Relaxed structures from a DFT study of S substituting for Si at the metastable form of the coincidence interface of Si-terminated NiSi2(111) with N-terminated TiN(111)

They can include metastable forms and reference structures, such as a clean host or a free molecule. Learned potentials proposed many of the starting structures, and made any amorphous part.

A slab (N48Ni36SSi71Ti36), relaxed in r2SCAN with the first 45 atoms held:
192
Lattice="9.52 3.2978 0 -7.616 6.5957 0 0 0 37.06" pbc="T T F"
Ti 0.23 1.734 12.432
Ti 2.212 3.739 12.417
Ti -0.53 4.455 12.404
Ti -3.425 4.989 12.533
Ti -6.394 5.539 12.548
Ti -2.58 2.3 12.554
Ti 7.956 2.834 12.62
Ti 5.018 3.283 12.619
Ti 4.136 5.991 12.556
Ti 1.374 6.605 12.563
Ti -1.523 7.114 12.591
Ti -4.482 7.619 12.559
N 1.815 2.122 13.595
N -0.968 2.896 13.588
N 1.079 4.915 13.586
N 6.617 3.94 13.657
N -1.768 5.422 13.721
N 0.097 7.712 13.653
N -2.883 8.163 13.653
N 0.018 0.171 13.757
N -3.869 3.402 13.806
N 3.673 4.339 13.753
N -4.79 5.954 13.805
N 2.978 7.175 13.816
Si -5.063 4.414 14.689
Si 0.92 1.249 14.901
Si -1.271 4.122 14.89
Si 2.285 4.577 14.89
Si 6.45 4.294 15.331
Si 0.495 7.688 15.328
Si -3.096 7.839 15.33
Ni -3.22 3.271 15.869
Ni -4.995 6.576 15.873
Ni 2.54 6.683 15.871
Ni 0.652 3.313 16.087
Ni 8.339 3.252 16.106
Ni 4.474 3.402 16.109
Ni -1.339 6.583 16.13
Si -1.232 2.18 16.622
Si 2.574 2.246 16.631
Si 0.606 5.511 16.635
Si 6.363 2.216 16.683
Si -3.17 5.428 16.709
Si 4.391 5.565 16.71
Si 2.633 8.836 16.715
N 0.004 0.007 6.516
N 4.776 1.659 6.526
N 1.918 2.204 6.501
N -0.951 2.757 6.5
N -3.806 3.308 6.519
N 6.666 3.854 6.528
N 3.822 4.407 6.516
N 0.964 4.966 6.5
N -1.897 5.514 6.512
N -4.75 6.053 6.518
N 2.866 7.162 6.52
N 0.007 7.715 6.527
Ti 1.592 0.561 7.322
Ti -1.262 1.108 7.331
Ti 3.501 2.761 7.33
Ti 0.643 3.31 7.298
Ti -2.212 3.861 7.318
Ti -5.069 4.409 7.335
Ti 5.408 4.957 7.342
Ti 2.549 5.506 7.322
Ti -0.311 6.06 7.326
Ti -3.167 6.612 7.337
Ti 1.592 8.252 7.342
Ti 6.355 2.21 7.362
N 0.315 1.654 8.839
N 2.24 3.852 8.838
N -0.625 4.42 8.835
N -2.549 2.211 8.867
N 7.933 2.769 8.886
N 5.084 3.298 8.885
N -3.481 4.961 8.879
N -6.343 5.509 8.883
N 4.133 6.053 8.883
N 1.288 6.622 8.866
N -1.567 7.162 8.881
N -4.426 7.69 8.865
Ti 0.004 0.01 10.014
Ti 1.914 2.192 9.978
Ti -0.959 2.765 9.973
Ti -3.813 3.313 10.035
Ti 3.82 4.407 10.013
Ti 0.976 4.97 9.973
Ti -1.896 5.514 9.998
Ti -4.752 6.046 10.036
Ti 2.873 7.166 10.043
Ti 6.653 3.863 10.066
Ti 0.024 7.722 10.061
Ti -2.845 8.24 10.059
N 1.581 0.55 11.249
N 0.642 3.308 11.178
N -2.215 3.877 11.239
N 2.562 5.499 11.249
N 6.355 2.213 11.346
N 3.509 2.709 11.267
N -5.07 4.408 11.297
N 8.212 4.426 11.269
N 5.385 4.946 11.3
N -0.27 6.092 11.258
N -3.146 6.6 11.29
N 1.591 8.277 11.3
Si -3.196 3.3 18.178
Si -5.032 6.579 18.18
Si 2.565 6.652 18.181
Si 0.653 3.316 18.302
Si 8.321 3.321 18.313
Si 4.422 3.36 18.316
Si -1.275 6.567 18.33
Ni -1.293 2.231 19.028
Ni 2.559 2.162 19.032
Ni 6.359 2.225 19.011
Ni 0.687 5.548 19.031
Ni -3.178 5.47 19.078
Ni 4.432 5.552 19.084
Ni 2.594 8.816 19.087
Si 0.634 1.126 19.804
Si -1.236 4.42 19.788
Si 2.548 4.392 19.784
Si 6.344 4.426 19.801
Si -3.151 7.689 19.796
Si 0.66 7.731 19.802
Si -5.064 4.417 19.855
Si -1.265 2.225 21.362
Si 2.559 2.184 21.362
Si 6.361 2.228 21.354
Si -3.166 5.498 21.382
Si 0.667 5.531 21.357
Si 4.45 5.527 21.388
Si 2.565 8.813 21.392
Ni -1.228 4.434 22.112
Ni 2.551 4.377 22.104
Ni 6.359 4.422 22.139
Ni -3.137 7.699 22.125
Ni 0.637 7.734 22.138
Ni 0.627 1.122 22.15
Ni -5.066 4.419 22.188
Si -3.136 3.331 22.904
Si 0.641 3.317 22.939
Si 4.463 3.302 22.907
Si -5.057 6.634 22.913
Si -1.246 6.615 22.947
Si 2.533 6.592 22.871
Si 8.248 3.322 22.952
Si 0.627 1.127 24.514
Si -5.071 4.432 24.493
Si -1.243 4.43 24.474
Si 2.539 4.377 24.458
Si 6.377 4.426 24.49
Si -3.137 7.713 24.483
Si 0.624 7.726 24.491
Ni 2.51 6.566 25.137
Ni -3.133 3.346 25.19
Ni 4.473 3.305 25.204
Ni -5.051 6.654 25.206
Ni 0.631 3.317 25.262
Ni 8.242 3.325 25.291
Ni -1.251 6.61 25.272
Si 4.458 5.533 25.91
Si 2.556 8.785 25.921
Si -1.269 2.226 26.093
Si 6.361 2.219 26.128
Si 2.551 2.251 26.051
Si -3.181 5.536 26.075
Si 0.633 5.493 26.103
Si 2.493 6.572 27.505
Si -3.154 3.375 27.577
Si 4.508 3.384 27.585
Si -5.102 6.708 27.623
Si 0.594 3.284 27.739
Si -1.257 6.631 27.677
Si 8.358 3.354 27.83
Ni 4.452 5.619 28.1
Ni 2.619 8.673 28.105
Ni -1.349 2.264 28.346
Ni 2.619 2.414 28.279
Ni 6.338 2.242 28.423
Ni -3.21 5.548 28.362
Ni 0.627 5.545 28.392
Ni 0.824 0.992 29.117
Si -1.305 4.437 29.104
Si 2.622 4.604 29.149
Si 6.273 4.489 29.179
Si -3.25 7.709 29.156
Si 0.696 7.752 29.195
Si -5.05 4.391 29.373
S 2.565 1.626 30.398
Si 2.544 8.911 30.398
Si 4.467 5.482 30.51

A slab (N48Ni36SSi71Ti36), relaxed in r2SCAN with the first 45 atoms held:
192
Lattice="9.52 3.2978 0 -7.616 6.5957 0 0 0 37.06" pbc="T T F"
Ti 0.23 1.734 12.432
Ti 2.212 3.739 12.417
Ti -0.53 4.455 12.404
Ti -3.425 4.989 12.533
Ti -6.394 5.539 12.548
Ti -2.58 2.3 12.554
Ti 7.956 2.834 12.62
Ti 5.018 3.283 12.619
Ti 4.136 5.991 12.556
Ti 1.374 6.605 12.563
Ti -1.523 7.114 12.591
Ti -4.482 7.619 12.559
N 1.815 2.122 13.595
N -0.968 2.896 13.588
N 1.079 4.915 13.586
N 6.617 3.94 13.657
N -1.768 5.422 13.721
N 0.097 7.712 13.653
N -2.883 8.163 13.653
N 0.018 0.171 13.757
N -3.869 3.402 13.806
N 3.673 4.339 13.753
N -4.79 5.954 13.805
N 2.978 7.175 13.816
Si -5.063 4.414 14.689
Si 0.92 1.249 14.901
Si -1.271 4.122 14.89
Si 2.285 4.577 14.89
Si 6.45 4.294 15.331
Si 0.495 7.688 15.328
Si -3.096 7.839 15.33
Ni -3.22 3.271 15.869
Ni -4.995 6.576 15.873
Ni 2.54 6.683 15.871
Ni 0.652 3.313 16.087
Ni 8.339 3.252 16.106
Ni 4.474 3.402 16.109
Ni -1.339 6.583 16.13
Si -1.232 2.18 16.622
Si 2.574 2.246 16.631
Si 0.606 5.511 16.635
Si 6.363 2.216 16.683
Si -3.17 5.428 16.709
Si 4.391 5.565 16.71
Si 2.633 8.836 16.715
N 0.004 0.007 6.516
N 4.776 1.659 6.526
N 1.918 2.203 6.501
N -0.952 2.756 6.5
N -3.806 3.308 6.519
N 6.666 3.853 6.528
N 3.822 4.407 6.516
N 0.963 4.965 6.5
N -1.897 5.513 6.512
N -4.75 6.053 6.518
N 2.866 7.161 6.52
N 0.007 7.715 6.527
Ti 1.592 0.561 7.322
Ti -1.262 1.107 7.331
Ti 3.501 2.76 7.33
Ti 0.643 3.309 7.298
Ti -2.212 3.861 7.318
Ti -5.069 4.408 7.335
Ti 5.407 4.957 7.342
Ti 2.549 5.505 7.322
Ti -0.311 6.059 7.326
Ti -3.167 6.612 7.337
Ti 1.592 8.252 7.342
Ti 6.355 2.209 7.362
N 0.315 1.654 8.839
N 2.24 3.851 8.838
N -0.625 4.419 8.835
N -2.549 2.211 8.867
N 7.932 2.768 8.886
N 5.084 3.298 8.885
N -3.481 4.96 8.879
N -6.343 5.509 8.883
N 4.133 6.053 8.883
N 1.288 6.622 8.866
N -1.567 7.162 8.881
N -4.426 7.69 8.865
Ti 0.003 0.01 10.014
Ti 1.914 2.192 9.978
Ti -0.959 2.765 9.973
Ti -3.813 3.312 10.034
Ti 3.82 4.407 10.013
Ti 0.976 4.97 9.973
Ti -1.896 5.513 9.998
Ti -4.752 6.046 10.036
Ti 2.873 7.166 10.043
Ti 6.653 3.863 10.066
Ti 0.024 7.722 10.061
Ti -2.845 8.239 10.06
N 1.581 0.55 11.249
N 0.642 3.307 11.178
N -2.216 3.877 11.238
N 2.562 5.499 11.249
N 6.355 2.213 11.346
N 3.509 2.708 11.268
N -5.07 4.408 11.297
N 8.212 4.426 11.269
N 5.385 4.946 11.3
N -0.27 6.092 11.259
N -3.146 6.6 11.29
N 1.592 8.277 11.3
Si -3.194 3.296 18.176
Si -5.03 6.579 18.181
Si 2.566 6.651 18.18
Si 0.656 3.311 18.301
Si 8.321 3.316 18.314
Si 4.428 3.36 18.317
Si -1.275 6.561 18.33
Ni -1.291 2.226 19.026
Ni 2.569 2.165 19.033
Ni 6.359 2.216 19.012
Ni 0.688 5.542 19.028
Ni -3.179 5.462 19.078
Ni 4.434 5.552 19.085
Ni 2.596 8.814 19.087
Si 0.642 1.126 19.798
Si -1.234 4.415 19.787
Si 2.551 4.395 19.788
Si 6.346 4.42 19.796
Si -3.15 7.68 19.801
Si 0.663 7.725 19.799
Si -5.065 4.415 19.865
Si -1.258 2.215 21.357
Si 2.573 2.187 21.362
Si 6.36 2.214 21.355
Si -3.167 5.485 21.382
Si 0.671 5.525 21.352
Si 4.456 5.532 21.391
Si 2.566 8.809 21.393
Ni 0.649 1.124 22.138
Ni -1.225 4.421 22.111
Ni 2.558 4.388 22.116
Ni 6.362 4.411 22.13
Ni -3.139 7.678 22.134
Ni 0.638 7.72 22.133
Ni -5.072 4.421 22.206
Si -3.14 3.325 22.896
Si 0.653 3.315 22.92
Si 4.465 3.287 22.893
Si 8.27 3.315 22.923
Si -1.241 6.602 22.948
Si 2.533 6.599 22.904
Si -5.059 6.626 22.951
Si 0.659 1.118 24.495
Si -5.074 4.441 24.518
Si -1.235 4.424 24.465
Si 2.559 4.392 24.46
Si 6.379 4.411 24.465
Si -3.134 7.691 24.485
Si 0.638 7.72 24.484
Ni -3.137 3.347 25.185
Ni 0.66 3.318 25.241
Ni 4.478 3.286 25.186
Ni 8.284 3.318 25.238
Ni 2.517 6.599 25.195
Ni -5.053 6.644 25.277
Ni -1.238 6.595 25.283
Si 4.458 5.51 25.88
Si -1.274 2.214 26.017
Si 2.572 8.8 26.046
Si 2.588 2.232 26.086
Si 6.39 2.219 26.059
Si -3.168 5.536 26.101
Si 0.654 5.504 26.13
Si 0.596 3.207 27.539
Si -3.187 3.358 27.546
Si 4.509 3.283 27.574
Si 2.526 6.537 27.583
Si 8.357 3.338 27.667
Si -1.245 6.584 27.681
Si -5.104 6.726 27.755
Ni 4.464 5.48 28.05
Ni -1.396 2.275 28.272
Ni 2.665 8.653 28.273
Ni -1.206 8.801 28.333
Ni 2.618 2.356 28.378
Ni -3.174 5.539 28.387
Ni 0.674 5.463 28.458
Ni 0.59 1.059 28.999
Si -1.303 4.406 29.124
Si 6.269 4.447 29.138
Si 4.544 7.554 29.117
Si -3.131 7.759 29.105
Si 0.686 7.788 29.18
Si 2.712 4.525 29.286
Si 0.728 3.107 30.02
S 1.991 9.11 30.395
Si 4.537 5.542 30.507

A slab (N48Ni36SSi71Ti36), relaxed in r2SCAN with the first 45 atoms held:
192
Lattice="9.52 3.2978 0 -7.616 6.5957 0 0 0 37.06" pbc="T T F"
Ti 0.23 1.734 12.432
Ti 2.212 3.739 12.417
Ti -0.53 4.455 12.404
Ti -3.425 4.989 12.533
Ti -6.394 5.539 12.548
Ti -2.58 2.3 12.554
Ti 7.956 2.834 12.62
Ti 5.018 3.283 12.619
Ti 4.136 5.991 12.556
Ti 1.374 6.605 12.563
Ti -1.523 7.114 12.591
Ti -4.482 7.619 12.559
N 1.815 2.122 13.595
N -0.968 2.896 13.588
N 1.079 4.915 13.586
N 6.617 3.94 13.657
N -1.768 5.422 13.721
N 0.097 7.712 13.653
N -2.883 8.163 13.653
N 0.018 0.171 13.757
N -3.869 3.402 13.806
N 3.673 4.339 13.753
N -4.79 5.954 13.805
N 2.978 7.175 13.816
Si -5.063 4.414 14.689
Si 0.92 1.249 14.901
Si -1.271 4.122 14.89
Si 2.285 4.577 14.89
Si 6.45 4.294 15.331
Si 0.495 7.688 15.328
Si -3.096 7.839 15.33
Ni -3.22 3.271 15.869
Ni -4.995 6.576 15.873
Ni 2.54 6.683 15.871
Ni 0.652 3.313 16.087
Ni 8.339 3.252 16.106
Ni 4.474 3.402 16.109
Ni -1.339 6.583 16.13
Si -1.232 2.18 16.622
Si 2.574 2.246 16.631
Si 0.606 5.511 16.635
Si 6.363 2.216 16.683
Si -3.17 5.428 16.709
Si 4.391 5.565 16.71
Si 2.633 8.836 16.715
N 0.004 0.007 6.517
N 4.776 1.659 6.526
N 1.918 2.204 6.502
N -0.951 2.757 6.501
N -3.806 3.308 6.519
N 6.666 3.854 6.528
N 3.822 4.407 6.516
N 0.963 4.966 6.501
N -1.897 5.514 6.512
N -4.75 6.053 6.519
N 2.866 7.162 6.521
N 0.007 7.716 6.527
Ti 1.592 0.562 7.323
Ti -1.262 1.108 7.331
Ti 3.501 2.761 7.33
Ti 0.643 3.31 7.298
Ti -2.212 3.862 7.318
Ti -5.069 4.409 7.335
Ti 5.408 4.957 7.342
Ti 2.549 5.506 7.323
Ti -0.311 6.06 7.327
Ti -3.167 6.613 7.338
Ti 1.592 8.253 7.343
Ti 6.355 2.21 7.362
N 0.315 1.655 8.839
N 2.24 3.852 8.839
N -0.625 4.42 8.835
N -2.549 2.211 8.867
N 7.933 2.769 8.886
N 5.084 3.298 8.886
N -3.481 4.961 8.879
N -6.343 5.509 8.884
N 4.133 6.053 8.883
N 1.288 6.622 8.867
N -1.567 7.162 8.881
N -4.426 7.69 8.866
Ti 0.004 0.01 10.014
Ti 1.913 2.192 9.979
Ti -0.959 2.765 9.974
Ti -3.813 3.312 10.035
Ti 3.819 4.407 10.013
Ti 0.976 4.97 9.973
Ti -1.896 5.514 9.998
Ti -4.751 6.046 10.036
Ti 2.873 7.166 10.043
Ti 6.653 3.863 10.067
Ti 0.024 7.722 10.062
Ti -2.845 8.24 10.06
N 1.581 0.55 11.249
N 0.642 3.308 11.178
N -2.216 3.877 11.239
N 2.562 5.499 11.249
N 6.355 2.213 11.346
N 3.509 2.708 11.268
N -5.07 4.408 11.298
N 8.212 4.427 11.269
N 5.385 4.946 11.3
N -0.27 6.092 11.259
N -3.146 6.6 11.29
N 1.591 8.277 11.301
Si -3.194 3.3 18.178
Si -5.031 6.578 18.179
Si 2.566 6.648 18.18
Si 0.653 3.312 18.301
Si 8.322 3.32 18.313
Si 4.425 3.36 18.315
Si -1.275 6.564 18.33
Ni -1.294 2.229 19.033
Ni 2.565 2.162 19.026
Ni 6.358 2.221 19.008
Ni 0.687 5.544 19.03
Ni -3.178 5.469 19.081
Ni 4.437 5.55 19.089
Ni 2.597 8.81 19.083
Si 0.639 1.123 19.794
Si -1.237 4.418 19.792
Si 2.549 4.391 19.782
Si 6.346 4.42 19.809
Si -3.151 7.688 19.802
Si 0.659 7.73 19.799
Si -5.062 4.416 19.862
Si -1.269 2.219 21.363
Si 2.563 2.183 21.354
Si 6.356 2.22 21.351
Si -3.169 5.496 21.385
Si 0.664 5.53 21.353
Si 4.457 5.526 21.393
Si 2.564 8.808 21.387
Ni 0.636 1.119 22.13
Ni -1.233 4.431 22.122
Ni 2.551 4.378 22.104
Ni -3.143 7.696 22.137
Ni 0.63 7.733 22.134
Ni -5.067 4.42 22.2
Ni 6.361 4.404 22.156
Si -3.142 3.321 22.906
Si 0.643 3.308 22.912
Si 4.456 3.296 22.92
Si -5.064 6.63 22.935
Si -1.249 6.617 22.95
Si 2.529 6.594 22.867
Si 8.268 3.318 22.954
Si 2.542 4.383 24.444
Si 0.641 1.113 24.489
Si -5.077 4.435 24.506
Si -1.261 4.428 24.473
Si 6.376 4.405 24.498
Si -3.146 7.715 24.489
Si 0.62 7.73 24.48
Ni 2.492 6.579 25.128
Ni -3.146 3.328 25.191
Ni 0.631 3.302 25.231
Ni 4.455 3.312 25.233
Ni -5.061 6.654 25.241
Ni 8.285 3.314 25.301
Ni -1.261 6.616 25.292
Si 4.434 5.544 25.919
Si 2.585 8.771 26.014
Si -1.298 2.214 26.074
Si 2.568 2.23 26.088
Si 6.373 2.239 26.082
Si -3.195 5.521 26.078
Si 0.626 5.502 26.053
Si 0.602 3.246 27.516
Si 2.456 6.488 27.482
Si -3.158 3.37 27.589
Si 4.513 3.37 27.625
Si -1.259 6.66 27.691
Si -5.08 6.777 27.698
Si 8.46 3.303 27.771
Ni 4.427 5.594 28.12
Ni 2.812 8.54 28.223
Ni -1.331 2.261 28.34
Ni -3.164 5.592 28.328
Ni 6.428 2.288 28.35
Ni 2.622 2.414 28.371
Ni 0.595 5.46 28.355
Ni 0.676 0.998 28.939
Si -1.333 4.436 29.112
Si 0.691 7.7 29.115
Si -3.129 7.792 29.083
Si 2.589 4.572 29.216
Si 6.231 4.598 29.155
Si 0.631 3.024 29.995
S 4.056 7.814 30.197
Si 2.211 9.117 30.406
Si 4.301 5.554 30.552

A slab (N48Ni36SSi71Ti36), relaxed in r2SCAN with the first 45 atoms held:
192
Lattice="9.52 3.2978 0 -7.616 6.5957 0 0 0 37.06" pbc="T T F"
Ti 0.23 1.734 12.432
Ti 2.212 3.739 12.417
Ti -0.53 4.455 12.404
Ti -3.425 4.989 12.533
Ti -6.394 5.539 12.548
Ti -2.58 2.3 12.554
Ti 7.956 2.834 12.62
Ti 5.018 3.283 12.619
Ti 4.136 5.991 12.556
Ti 1.374 6.605 12.563
Ti -1.523 7.114 12.591
Ti -4.482 7.619 12.559
N 1.815 2.122 13.595
N -0.968 2.896 13.588
N 1.079 4.915 13.586
N 6.617 3.94 13.657
N -1.768 5.422 13.721
N 0.097 7.712 13.653
N -2.883 8.163 13.653
N 0.018 0.171 13.757
N -3.869 3.402 13.806
N 3.673 4.339 13.753
N -4.79 5.954 13.805
N 2.978 7.175 13.816
Si -5.063 4.414 14.689
Si 0.92 1.249 14.901
Si -1.271 4.122 14.89
Si 2.285 4.577 14.89
Si 6.45 4.294 15.331
Si 0.495 7.688 15.328
Si -3.096 7.839 15.33
Ni -3.22 3.271 15.869
Ni -4.995 6.576 15.873
Ni 2.54 6.683 15.871
Ni 0.652 3.313 16.087
Ni 8.339 3.252 16.106
Ni 4.474 3.402 16.109
Ni -1.339 6.583 16.13
Si -1.232 2.18 16.622
Si 2.574 2.246 16.631
Si 0.606 5.511 16.635
Si 6.363 2.216 16.683
Si -3.17 5.428 16.709
Si 4.391 5.565 16.71
Si 2.633 8.836 16.715
N 0.004 0.007 6.516
N 4.776 1.659 6.526
N 1.918 2.204 6.501
N -0.951 2.757 6.5
N -3.806 3.308 6.519
N 6.666 3.854 6.528
N 3.822 4.407 6.516
N 0.964 4.966 6.5
N -1.897 5.514 6.512
N -4.75 6.054 6.518
N 2.866 7.162 6.52
N 0.007 7.716 6.527
Ti 1.592 0.562 7.322
Ti -1.262 1.108 7.331
Ti 3.501 2.761 7.33
Ti 0.643 3.31 7.298
Ti -2.212 3.862 7.318
Ti -5.069 4.409 7.335
Ti 5.408 4.958 7.342
Ti 2.549 5.506 7.322
Ti -0.311 6.06 7.326
Ti -3.167 6.613 7.337
Ti 1.592 8.253 7.342
Ti 6.355 2.21 7.362
N 0.315 1.655 8.839
N 2.24 3.852 8.838
N -0.625 4.42 8.835
N -2.549 2.211 8.867
N 7.933 2.769 8.886
N 5.084 3.298 8.885
N -3.481 4.961 8.879
N -6.343 5.509 8.883
N 4.133 6.053 8.883
N 1.288 6.623 8.866
N -1.567 7.162 8.881
N -4.426 7.69 8.865
Ti 0.003 0.01 10.014
Ti 1.914 2.192 9.978
Ti -0.959 2.765 9.973
Ti -3.813 3.312 10.035
Ti 3.82 4.407 10.013
Ti 0.976 4.97 9.973
Ti -1.896 5.514 9.998
Ti -4.751 6.047 10.036
Ti 2.873 7.166 10.043
Ti 6.653 3.863 10.066
Ti 0.024 7.722 10.061
Ti -2.845 8.24 10.06
N 1.581 0.55 11.249
N 0.642 3.308 11.178
N -2.216 3.877 11.239
N 2.562 5.499 11.249
N 6.355 2.214 11.346
N 3.509 2.708 11.268
N -5.07 4.408 11.297
N 8.212 4.427 11.269
N 5.385 4.946 11.3
N -0.27 6.092 11.259
N -3.146 6.6 11.29
N 1.592 8.277 11.301
Si -3.195 3.299 18.176
Si -5.032 6.581 18.18
Si 2.565 6.65 18.179
Si 0.655 3.314 18.301
Si 8.318 3.317 18.314
Si 4.426 3.361 18.317
Si -1.277 6.563 18.33
Ni -1.291 2.228 19.022
Ni 2.567 2.167 19.032
Ni 6.355 2.217 19.014
Ni 0.687 5.545 19.03
Ni -3.183 5.465 19.077
Ni 4.436 5.553 19.086
Ni 2.593 8.813 19.082
Si 0.64 1.125 19.792
Si -1.238 4.417 19.784
Si 2.551 4.397 19.788
Si 6.347 4.421 19.796
Si -3.154 7.681 19.806
Si 0.659 7.728 19.803
Si -5.068 4.418 19.864
Si -1.259 2.218 21.354
Si 2.568 2.19 21.361
Si 6.354 2.215 21.357
Si -3.173 5.49 21.381
Si 0.668 5.531 21.355
Si 4.458 5.534 21.391
Si 2.562 8.808 21.387
Ni 0.644 1.119 22.126
Ni -1.23 4.427 22.107
Ni 2.559 4.394 22.115
Ni 6.368 4.413 22.131
Ni -3.149 7.681 22.143
Ni 0.632 7.727 22.139
Ni -5.078 4.424 22.203
Si -3.145 3.327 22.892
Si 0.65 3.31 22.901
Si 4.468 3.294 22.893
Si 8.273 3.32 22.937
Si -1.246 6.607 22.949
Si 2.529 6.604 22.907
Si -5.07 6.626 22.96
Si 0.653 1.11 24.49
Si -5.085 4.443 24.517
Si -1.24 4.424 24.456
Si 2.561 4.393 24.456
Si 6.386 4.416 24.465
Si -3.144 7.694 24.494
Si 0.633 7.725 24.489
Ni -3.146 3.35 25.178
Ni 0.655 3.305 25.205
Ni 4.49 3.296 25.185
Ni 2.51 6.602 25.199
Ni 8.286 3.318 25.264
Ni -5.069 6.639 25.293
Ni -1.244 6.596 25.283
Si 4.452 5.517 25.887
Si -1.288 2.219 26.024
Si 2.596 2.238 26.084
Si 6.397 2.218 26.068
Si -3.179 5.539 26.091
Si 0.648 5.48 26.089
Si 2.563 8.8 26.095
Si 0.602 3.195 27.494
Si -3.204 3.382 27.537
Si 4.554 3.319 27.567
Si 2.499 6.555 27.568
Si 8.357 3.35 27.723
Si -1.26 6.579 27.667
Si -5.112 6.741 27.768
Ni 4.445 5.528 28.066
Ni -1.44 2.291 28.288
Ni -1.182 8.792 28.343
Ni 2.706 2.39 28.372
Ni 0.652 5.402 28.404
Ni -3.195 5.561 28.382
Ni 2.635 8.68 28.354
Ni 0.644 1.217 28.688
Si -1.337 4.426 29.091
Si 0.654 7.645 29.139
Si 4.533 7.587 29.15
Si -3.105 7.771 29.095
Si 6.257 4.452 29.154
Si 2.729 4.544 29.287
Si 0.77 3.149 29.951
Si 4.547 5.561 30.526
S 2.001 8.422 30.555
